Relaxed structures from a DFT study of Se on Rh's site at the top of the slip by 1/6[11-2] on (111) in Rh (Fm-3m)

They can include metastable forms and reference structures, such as a clean host or a free molecule. Learned potentials proposed many of the starting structures, and made any amorphous part.

A guest at one site (Rh119Se), relaxed in r2SCAN with the slip held:
120
Lattice="8.0634 -4.6554 0 0 9.3109 0 -0.5913 1.2104 22.0072" pbc="T T T"
Rh 5.377 -1.553 1.065
Rh 1.344 0.776 1.063
Rh 4.032 0.776 1.066
Rh 6.719 0.776 1.065
Rh -0.002 3.105 1.067
Rh 2.688 3.104 1.064
Rh 5.377 3.105 1.067
Rh 1.344 5.432 1.065
Rh 4.031 5.432 1.064
Rh 6.72 5.43 1.064
Rh -0.001 7.759 1.063
Rh 2.688 7.758 1.067
Rh 4.031 -0.778 3.257
Rh 6.716 -0.775 3.264
Rh 0 1.553 3.254
Rh 2.688 1.553 3.26
Rh 5.375 1.553 3.258
Rh 1.343 3.88 3.258
Rh 4.033 3.88 3.257
Rh 6.723 3.881 3.264
Rh 0 6.207 3.258
Rh 2.687 6.205 3.262
Rh 5.376 6.207 3.258
Rh 1.345 8.534 3.253
Rh 2.689 0.001 5.448
Rh 5.381 -0.001 5.447
Rh 1.344 2.328 5.448
Rh 4.033 2.328 5.45
Rh 2.69 4.663 5.445
Rh -0.008 9.305 5.439
Rh 6.721 -2.332 5.454
Rh 6.718 2.325 5.458
Rh 0.003 4.655 5.456
Rh 5.373 4.655 5.457
Rh 1.342 6.987 5.454
Rh 4.032 6.986 5.455
Rh 5.385 -1.555 7.644
Rh 1.326 0.768 7.608
Rh 4.04 0.767 7.633
Rh 6.725 0.775 7.647
Rh 0.003 3.102 7.646
Rh 2.682 3.117 7.63
Rh 1.347 5.441 7.643
Rh 4.034 5.434 7.646
Rh 6.719 5.427 7.646
Rh -0.003 7.759 7.646
Rh 2.688 7.763 7.646
Rh 5.372 3.101 7.654
Rh 4.04 -0.837 9.82
Rh 6.707 -0.776 9.838
Rh 5.374 1.548 9.849
Rh 0.001 1.557 9.835
Se 2.752 1.581 9.848
Rh 1.293 3.919 9.814
Rh 4.027 3.88 9.846
Rh 6.724 3.881 9.84
Rh -0.011 6.222 9.837
Rh 2.683 6.197 9.836
Rh 5.381 6.191 9.835
Rh 1.347 8.535 9.836
Rh 4.786 -1.892 12.117
Rh 7.467 -1.889 12.118
Rh 0.731 0.423 12.128
Rh 3.445 0.431 12.099
Rh 6.135 0.432 12.123
Rh 2.098 2.764 12.089
Rh 4.799 2.771 12.144
Rh 7.47 2.763 12.126
Rh 0.755 5.091 12.116
Rh 3.441 5.098 12.122
Rh 6.127 5.088 12.125
Rh 2.096 7.412 12.119
Rh 7.472 -3.44 14.305
Rh 3.437 -1.119 14.304
Rh 6.126 -1.117 14.302
Rh 2.096 1.211 14.291
Rh 4.784 1.21 14.306
Rh 7.471 1.21 14.302
Rh 0.751 3.536 14.301
Rh 3.44 3.536 14.305
Rh 6.135 3.543 14.316
Rh 2.095 5.864 14.301
Rh 4.784 5.866 14.303
Rh 0.757 8.192 14.305
Rh 6.128 -2.669 16.492
Rh 2.096 -0.34 16.492
Rh 4.784 -0.341 16.491
Rh 7.476 -0.344 16.487
Rh 0.754 1.985 16.491
Rh 3.44 1.985 16.49
Rh 6.127 1.986 16.494
Rh 2.097 4.313 16.491
Rh 4.783 4.315 16.493
Rh 7.472 4.314 16.494
Rh 0.753 6.641 16.492
Rh 3.439 6.645 16.488
Rh 4.783 -1.893 18.686
Rh 7.472 -1.893 18.686
Rh 0.752 0.434 18.685
Rh 3.441 0.434 18.686
Rh 6.131 0.433 18.685
Rh 2.098 2.762 18.685
Rh 4.783 2.762 18.685
Rh 7.472 2.762 18.686
Rh 0.752 5.09 18.686
Rh 3.441 5.092 18.685
Rh 6.127 5.089 18.686
Rh 2.096 7.418 18.686
Rh 7.471 -3.445 20.878
Rh 3.441 -1.117 20.88
Rh 6.129 -1.118 20.879
Rh 2.097 1.211 20.879
Rh 4.784 1.211 20.88
Rh 7.472 1.21 20.88
Rh 0.754 3.538 20.879
Rh 3.44 3.538 20.879
Rh 6.127 3.538 20.879
Rh 2.096 5.866 20.878
Rh 4.784 5.866 20.88
Rh 0.753 8.193 20.88

A guest at one site (Rh119Se), relaxed in r2SCAN with the slip held:
120
Lattice="8.0634 -4.6554 0 0 9.3109 0 -0.5913 1.2104 22.0072" pbc="T T T"
Rh 5.371 -1.55 1.069
Rh 1.343 0.776 1.06
Rh 4.032 0.778 1.058
Rh 6.72 0.776 1.063
Rh -0.001 3.103 1.058
Rh 2.689 3.103 1.057
Rh 5.381 3.106 1.071
Rh 1.344 5.428 1.069
Rh 4.032 5.431 1.062
Rh 6.72 5.432 1.058
Rh 0.001 7.758 1.057
Rh 2.687 7.757 1.058
Rh 4.037 -0.779 3.249
Rh 1.345 3.886 3.246
Rh 6.715 3.877 3.247
Rh 6.724 -0.777 3.257
Rh 5.373 1.549 3.257
Rh 0.001 1.552 3.251
Rh 2.686 1.55 3.25
Rh 4.028 3.878 3.257
Rh -0.001 6.211 3.257
Rh 2.689 6.21 3.257
Rh 5.377 6.205 3.257
Rh 1.344 8.537 3.25
Rh 2.69 -0.003 5.43
Rh 5.381 -0.004 5.449
Rh 1.343 2.337 5.426
Rh 6.715 2.325 5.45
Rh 2.688 4.661 5.449
Rh 5.372 4.653 5.449
Rh -0.006 9.307 5.434
Rh 6.727 -2.333 5.453
Rh 4.025 2.323 5.451
Rh 0.002 4.66 5.451
Rh 1.344 6.992 5.454
Rh 4.037 6.983 5.452
Rh 5.376 -1.551 7.647
Rh 4.044 0.767 7.643
Rh 6.717 0.772 7.646
Rh -0.014 3.117 7.638
Rh 2.685 3.116 7.64
Rh 5.371 3.101 7.641
Rh 1.345 5.431 7.646
Rh 4.025 5.43 7.647
Rh 6.693 5.423 7.631
Rh -0.019 7.741 7.634
Rh 2.693 7.741 7.643
Se 1.402 0.809 7.844
Rh 4.028 -0.775 9.836
Rh 6.71 -0.774 9.836
Rh 5.385 1.555 9.833
Rh 1.341 3.876 9.835
Rh 4.04 3.886 9.833
Rh 6.721 3.881 9.822
Rh -0.001 6.199 9.831
Rh 2.684 6.199 9.839
Rh 5.368 6.211 9.831
Rh -0.022 1.553 9.854
Rh 2.73 1.576 9.884
Rh 1.333 8.511 9.859
Rh 4.786 -1.893 12.117
Rh 7.472 -1.885 12.128
Rh 0.756 0.439 12.123
Rh 3.439 0.427 12.132
Rh 6.126 0.438 12.115
Rh 2.09 2.764 12.132
Rh 4.778 2.76 12.117
Rh 7.474 2.763 12.106
Rh 0.752 5.091 12.117
Rh 3.441 5.085 12.115
Rh 6.13 5.091 12.106
Rh 2.105 7.412 12.131
Rh 7.472 -3.446 14.299
Rh 3.442 -1.12 14.308
Rh 6.128 -1.117 14.298
Rh 2.096 1.209 14.305
Rh 4.784 1.21 14.301
Rh 7.471 1.212 14.297
Rh 0.751 3.54 14.307
Rh 3.441 3.539 14.302
Rh 6.129 3.539 14.296
Rh 2.097 5.867 14.299
Rh 4.786 5.864 14.297
Rh 0.75 8.193 14.298
Rh 6.127 -2.669 16.489
Rh 2.097 -0.343 16.491
Rh 4.786 -0.342 16.49
Rh 7.471 -0.34 16.49
Rh 0.752 1.986 16.491
Rh 3.442 1.988 16.49
Rh 6.129 1.987 16.488
Rh 2.096 4.315 16.489
Rh 4.785 4.314 16.489
Rh 7.471 4.313 16.488
Rh 0.752 6.642 16.491
Rh 3.44 6.64 16.491
Rh 4.785 -1.893 18.684
Rh 7.473 -1.893 18.682
Rh 0.752 0.435 18.681
Rh 3.44 0.434 18.684
Rh 6.128 0.435 18.685
Rh 2.096 2.762 18.682
Rh 4.784 2.762 18.684
Rh 7.472 2.762 18.684
Rh 0.753 5.091 18.683
Rh 3.441 5.09 18.685
Rh 6.128 5.09 18.683
Rh 2.096 7.417 18.685
Rh 7.473 -3.445 20.874
Rh 3.442 -1.118 20.876
Rh 6.127 -1.117 20.878
Rh 2.096 1.211 20.875
Rh 4.785 1.21 20.877
Rh 7.473 1.211 20.877
Rh 0.753 3.539 20.875
Rh 3.442 3.538 20.878
Rh 6.127 3.538 20.876
Rh 2.096 5.866 20.876
Rh 4.784 5.865 20.877
Rh 0.752 8.192 20.877

A guest at one site (Rh119Se), relaxed in r2SCAN with the slip held:
120
Lattice="8.0634 -4.6554 0 0 9.3109 0 -0.5913 1.2104 22.0072" pbc="T T T"
Rh 5.377 -1.554 1.064
Rh 1.344 0.777 1.055
Rh 4.036 0.773 1.055
Rh 6.724 0.775 1.064
Rh 0 3.103 1.055
Rh 2.688 3.103 1.056
Rh 5.374 3.101 1.064
Rh 1.344 5.439 1.052
Rh 4.028 5.431 1.064
Rh 6.714 5.427 1.053
Rh -0.001 7.763 1.064
Rh 2.689 7.763 1.064
Rh -0.012 1.546 3.23
Rh 2.697 1.548 3.237
Rh 1.344 3.894 3.232
Rh 4.037 -0.778 3.258
Rh 6.726 -0.779 3.26
Rh 5.381 1.548 3.259
Rh 4.026 3.875 3.261
Rh 6.715 3.877 3.257
Rh 0.001 6.212 3.258
Rh 2.688 6.211 3.257
Rh 5.371 6.203 3.257
Rh 1.345 8.54 3.26
Rh 6.703 -2.325 5.455
Rh 2.701 -0.011 5.457
Rh 5.377 -0.001 5.457
Se 1.319 2.308 5.498
Rh 4.054 2.33 5.457
Rh 6.722 2.329 5.458
Rh -0.004 4.672 5.452
Rh 2.7 4.674 5.453
Rh 5.376 4.656 5.457
Rh 1.344 6.985 5.457
Rh 4.032 6.984 5.457
Rh -0.007 9.298 5.456
Rh 4.029 0.779 7.649
Rh 1.345 5.428 7.647
Rh 6.722 5.434 7.649
Rh 5.37 -1.546 7.652
Rh 1.344 0.759 7.683
Rh 6.716 0.777 7.652
Rh -0.011 3.109 7.678
Rh 2.697 3.109 7.666
Rh 5.381 3.108 7.653
Rh 4.036 5.433 7.652
Rh 0.001 7.753 7.653
Rh 2.688 7.755 7.654
Rh 4.027 -0.775 9.833
Rh -0.005 1.55 9.849
Rh 2.689 1.552 9.843
Rh 5.376 1.555 9.836
Rh 1.344 3.879 9.842
Rh 4.031 3.881 9.846
Rh 6.722 3.881 9.832
Rh -0.003 6.203 9.833
Rh 2.691 6.205 9.836
Rh 5.377 6.209 9.831
Rh 6.718 -0.769 9.85
Rh 1.349 8.528 9.854
Rh 4.786 -1.894 12.112
Rh 7.472 -1.892 12.123
Rh 0.754 0.434 12.124
Rh 3.442 0.434 12.118
Rh 6.126 0.432 12.114
Rh 2.096 2.762 12.117
Rh 4.785 2.763 12.119
Rh 7.471 2.763 12.112
Rh 0.754 5.09 12.118
Rh 3.441 5.09 12.12
Rh 6.128 5.091 12.111
Rh 2.093 7.417 12.115
Rh 7.47 -3.446 14.3
Rh 3.44 -1.118 14.296
Rh 6.127 -1.117 14.299
Rh 2.097 1.21 14.3
Rh 4.785 1.21 14.299
Rh 7.471 1.21 14.295
Rh 0.754 3.538 14.3
Rh 3.441 3.539 14.298
Rh 6.129 3.539 14.297
Rh 2.097 5.866 14.297
Rh 4.785 5.866 14.298
Rh 0.752 8.193 14.301
Rh 6.128 -2.669 16.489
Rh 2.097 -0.342 16.489
Rh 4.785 -0.341 16.489
Rh 7.473 -0.341 16.487
Rh 0.752 1.986 16.486
Rh 3.44 1.987 16.49
Rh 6.129 1.986 16.487
Rh 2.096 4.314 16.488
Rh 4.784 4.313 16.488
Rh 7.472 4.313 16.49
Rh 0.752 6.642 16.488
Rh 3.44 6.642 16.488
Rh 4.784 -1.894 18.682
Rh 7.472 -1.894 18.68
Rh 0.753 0.433 18.684
Rh 3.442 0.434 18.683
Rh 6.126 0.436 18.683
Rh 2.096 2.762 18.68
Rh 4.786 2.762 18.682
Rh 7.473 2.763 18.682
Rh 0.753 5.091 18.681
Rh 3.442 5.091 18.684
Rh 6.127 5.09 18.682
Rh 2.096 7.419 18.681
Rh 7.473 -3.446 20.871
Rh 3.44 -1.118 20.876
Rh 6.128 -1.116 20.872
Rh 2.096 1.21 20.872
Rh 4.781 1.212 20.882
Rh 7.472 1.21 20.872
Rh 0.753 3.539 20.874
Rh 3.44 3.54 20.873
Rh 6.128 3.538 20.877
Rh 2.097 5.866 20.872
Rh 4.787 5.867 20.881
Rh 0.752 8.19 20.882

A guest at one site (Rh119Se), relaxed in r2SCAN with the slip held:
120
Lattice="8.0634 -4.6554 0 0 9.3109 0 -0.5913 1.2104 22.0072" pbc="T T T"
Rh 1.332 0.768 1.041
Rh 4.041 0.768 1.041
Rh 2.687 3.12 1.036
Rh 5.381 -1.553 1.063
Rh 6.725 0.772 1.063
Rh 0.004 3.1 1.066
Rh 5.372 3.1 1.067
Rh 1.345 5.437 1.062
Rh 4.031 5.436 1.062
Rh 6.715 5.429 1.062
Rh -0.004 7.757 1.062
Rh 2.688 7.764 1.067
Se 2.694 1.57 3.243
Rh 4.039 -0.793 3.265
Rh 6.719 -0.776 3.262
Rh -0.021 1.55 3.26
Rh 5.396 1.549 3.264
Rh 1.333 3.892 3.26
Rh 4.041 3.892 3.262
Rh 6.719 3.879 3.262
Rh 0.001 6.207 3.262
Rh 2.688 6.205 3.262
Rh 5.374 6.205 3.262
Rh 1.335 8.518 3.263
Rh 6.716 -2.324 5.461
Rh 2.689 -0.016 5.487
Rh 5.369 0.003 5.459
Rh 1.335 2.333 5.484
Rh 4.042 2.332 5.487
Rh 6.724 2.331 5.462
Rh 2.687 4.65 5.458
Rh -0.006 4.658 5.461
Rh 5.38 4.658 5.462
Rh 1.345 6.981 5.462
Rh 4.031 6.979 5.462
Rh 0.005 9.315 5.458
Rh 5.373 -1.551 7.652
Rh 1.346 0.778 7.66
Rh 4.031 0.776 7.661
Rh 6.717 0.779 7.651
Rh -0.007 3.106 7.662
Rh 2.687 3.103 7.66
Rh 5.384 3.109 7.663
Rh 1.343 5.428 7.65
Rh 4.032 5.427 7.651
Rh 6.721 5.434 7.651
Rh 2.686 7.75 7.665
Rh 0.003 7.76 7.651
Rh 4.033 -0.777 9.84
Rh 6.722 -0.777 9.83
Rh 0 1.549 9.84
Rh 2.689 1.552 9.839
Rh 5.376 1.552 9.839
Rh 1.344 3.88 9.839
Rh 4.032 3.881 9.841
Rh 6.716 3.879 9.829
Rh 0.001 6.206 9.836
Rh 2.687 6.209 9.832
Rh 5.376 6.209 9.835
Rh 1.341 8.536 9.842
Rh 4.785 -1.893 12.116
Rh 7.471 -1.891 12.116
Rh 0.752 0.434 12.118
Rh 3.439 0.434 12.116
Rh 6.13 0.433 12.113
Rh 2.095 2.76 12.115
Rh 4.785 2.763 12.116
Rh 7.471 2.763 12.112
Rh 0.753 5.092 12.115
Rh 3.441 5.091 12.114
Rh 6.129 5.089 12.113
Rh 2.098 7.417 12.117
Rh 7.471 -3.445 14.297
Rh 3.44 -1.118 14.299
Rh 6.13 -1.117 14.298
Rh 2.096 1.21 14.296
Rh 4.784 1.21 14.297
Rh 7.471 1.211 14.297
Rh 0.754 3.539 14.296
Rh 3.439 3.538 14.296
Rh 6.128 3.538 14.296
Rh 2.097 5.866 14.296
Rh 4.785 5.866 14.297
Rh 0.753 8.193 14.298
Rh 6.128 -2.67 16.487
Rh 2.097 -0.343 16.489
Rh 4.786 -0.341 16.487
Rh 7.47 -0.34 16.489
Rh 0.753 1.986 16.485
Rh 3.44 1.986 16.485
Rh 6.129 1.986 16.486
Rh 2.097 4.315 16.485
Rh 4.786 4.314 16.488
Rh 7.471 4.314 16.486
Rh 0.753 6.642 16.486
Rh 3.44 6.642 16.486
Rh 4.784 -1.893 18.682
Rh 7.472 -1.893 18.678
Rh 0.753 0.433 18.677
Rh 3.439 0.434 18.678
Rh 6.127 0.436 18.686
Rh 2.096 2.763 18.678
Rh 4.785 2.763 18.678
Rh 7.472 2.762 18.682
Rh 0.752 5.09 18.678
Rh 3.441 5.09 18.677
Rh 6.131 5.091 18.685
Rh 2.097 7.416 18.685
Rh 7.465 -3.449 20.865
Rh 3.442 -1.114 20.878
Rh 6.13 -1.121 20.877
Rh 2.097 1.212 20.868
Rh 4.791 1.208 20.866
Rh 7.476 1.209 20.877
Rh 0.753 3.538 20.868
Rh 3.439 3.538 20.868
Rh 6.126 3.535 20.877
Rh 2.097 5.873 20.864
Rh 4.781 5.864 20.877
Rh 0.751 8.197 20.877

A guest at one site (Rh119Se), relaxed in r2SCAN with the slip held:
120
Lattice="8.0634 -4.6554 0 0 9.3109 0 -0.5913 1.2104 22.0072" pbc="T T T"
Rh 5.375 -1.551 1.067
Se 1.334 0.753 1.054
Rh 4.052 0.779 1.07
Rh 6.722 0.778 1.066
Rh -0.009 3.122 1.065
Rh 2.697 3.12 1.067
Rh 5.378 3.105 1.067
Rh 1.344 5.433 1.066
Rh 4.031 5.432 1.066
Rh 6.701 5.435 1.067
Rh -0.008 7.747 1.068
Rh 2.699 7.746 1.07
Rh 4.027 -0.772 3.263
Rh 6.714 -0.774 3.265
Rh -0.008 1.558 3.287
Rh 2.701 1.56 3.289
Rh 5.38 1.555 3.267
Rh 1.343 3.873 3.261
Rh 4.036 3.881 3.266
Rh 6.723 3.883 3.263
Rh 0 6.203 3.266
Rh 2.687 6.201 3.266
Rh 5.37 6.211 3.265
Rh 1.344 8.52 3.293
Rh 6.714 -2.325 5.47
Rh 2.688 0 5.469
Rh 5.374 0.002 5.46
Rh 1.344 2.327 5.468
Rh 4.037 2.332 5.472
Rh 6.723 2.329 5.46
Rh -0.002 4.653 5.459
Rh 2.689 4.653 5.46
Rh 5.378 4.658 5.459
Rh 1.343 6.975 5.473
Rh 4.028 6.984 5.46
Rh 0.001 9.312 5.47
Rh 5.378 -1.553 7.647
Rh 5.372 3.102 7.647
Rh 1.344 5.433 7.649
Rh 1.345 0.776 7.654
Rh 4.033 0.775 7.656
Rh 6.72 0.776 7.653
Rh 0.001 3.105 7.654
Rh 2.688 3.105 7.657
Rh 4.031 5.431 7.652
Rh 6.719 5.43 7.656
Rh -0.002 7.759 7.657
Rh 2.689 7.759 7.655
Rh 4.032 -0.779 9.834
Rh 6.719 -0.776 9.835
Rh 0.002 1.552 9.834
Rh 2.689 1.553 9.836
Rh 5.375 1.553 9.835
Rh 1.341 3.88 9.834
Rh 4.033 3.879 9.835
Rh 6.719 3.88 9.834
Rh 0.001 6.205 9.836
Rh 2.688 6.207 9.835
Rh 5.375 6.208 9.835
Rh 1.344 8.535 9.835
Rh 4.785 -1.892 12.113
Rh 7.472 -1.894 12.112
Rh 0.75 0.434 12.111
Rh 3.44 0.436 12.115
Rh 6.13 0.434 12.113
Rh 2.098 2.761 12.114
Rh 4.784 2.763 12.113
Rh 7.472 2.761 12.114
Rh 0.752 5.09 12.113
Rh 3.44 5.09 12.112
Rh 6.128 5.09 12.114
Rh 2.097 7.418 12.113
Rh 7.472 -3.446 14.293
Rh 3.441 -1.118 14.295
Rh 6.126 -1.116 14.297
Rh 2.096 1.211 14.294
Rh 4.786 1.21 14.295
Rh 7.473 1.211 14.295
Rh 0.753 3.538 14.293
Rh 3.443 3.54 14.297
Rh 6.127 3.538 14.295
Rh 2.096 5.867 14.293
Rh 4.783 5.865 14.295
Rh 0.752 8.191 14.297
Rh 6.129 -2.668 16.482
Rh 2.095 -0.342 16.482
Rh 4.783 -0.34 16.49
Rh 7.472 -0.341 16.482
Rh 0.752 1.987 16.483
Rh 3.44 1.987 16.482
Rh 6.128 1.986 16.486
Rh 2.097 4.314 16.481
Rh 4.786 4.315 16.49
Rh 7.473 4.313 16.481
Rh 0.753 6.639 16.49
Rh 3.44 6.642 16.486
Rh 4.787 -1.896 18.682
Rh 7.472 -1.894 18.673
Rh 0.752 0.436 18.673
Rh 3.447 0.431 18.671
Rh 6.132 0.434 18.682
Rh 2.096 2.761 18.673
Rh 4.783 2.76 18.682
Rh 7.471 2.766 18.682
Rh 0.753 5.098 18.67
Rh 3.437 5.089 18.682
Rh 6.121 5.085 18.669
Rh 2.098 7.421 18.683
Rh 7.46 -3.451 20.85
Rh 3.446 -1.121 20.875
Rh 6.133 -1.119 20.879
Rh 2.107 1.206 20.853
Rh 4.789 1.206 20.876
Rh 7.472 1.215 20.875
Rh 3.436 3.535 20.88
Rh 6.123 3.536 20.874
Rh 0.753 3.555 20.852
Rh 2.096 5.869 20.875
Rh 4.779 5.862 20.875
Rh 0.753 8.198 20.878
